Relaxed surfaces of C2S2LaY3 (R-3m)

Miller indices refer to the conventional cell with roughly a = 7.5 Å, c = 19.4 Å. A slab's termination, or an adsorbate's site, needn't be the most stable one. Unless it was free, the lattice is the bulk crystal's, which may come from another functional.

A (01-12) slab (8 C, 4 La, 8 S and 12 Y atoms), relaxed in r2SCAN with the first 16 atoms held:
32
Lattice="7.5954 0 0 0 7.8374 0 0 0 24.1111" pbc="T T F"
Y 1.896 2.219 10.549
Y 5.699 2.219 10.549
C 0 0.477 10.694
C 3.798 0.477 10.694
S 0 4.395 10.694
S 3.798 4.395 10.694
Y 1.896 6.572 10.839
Y 5.699 6.572 10.839
Y 0 0.381 13.272
La 3.798 0.423 13.304
S 1.899 2.555 13.42
S 5.697 2.555 13.42
C 1.899 6.474 13.42
C 5.697 6.474 13.42
La 0 4.687 13.537
Y 3.798 4.729 13.569
La 0 3.998 7.781
La 3.798 0.62 7.942
S 1.884 6.259 7.928
S 5.711 6.259 7.928
Y 3.798 4.057 8.084
C 1.922 2.389 8.21
C 5.674 2.389 8.21
Y 0 0.542 8.301
C 3.798 4.575 15.913
Y 1.908 6.35 15.936
Y 5.688 6.35 15.936
C 0 4.528 16.028
Y 1.903 2.926 16.147
Y 5.693 2.926 16.147
S 0 0.659 16.16
S 3.798 0.685 16.385
